Relaxed structures from a DFT study of Ru2Si (Pnma)

They can include metastable forms and reference structures, such as a clean host or a free molecule. Learned potentials proposed many of the starting structures, and made any amorphous part.

A crystal (Ru2Si), relaxed in rev-vdW-DF2:
{"group": "Pnma", "cell": {"a": 5.287, "b": 4.021, "c": 7.418}, "sites": [["Ru", "4c", 0.0137, 0.75, 0.288], ["Ru", "4c", 0.1663, 0.75, 0.9346], ["Si", "4c", 0.2007, 0.75, 0.598]]}
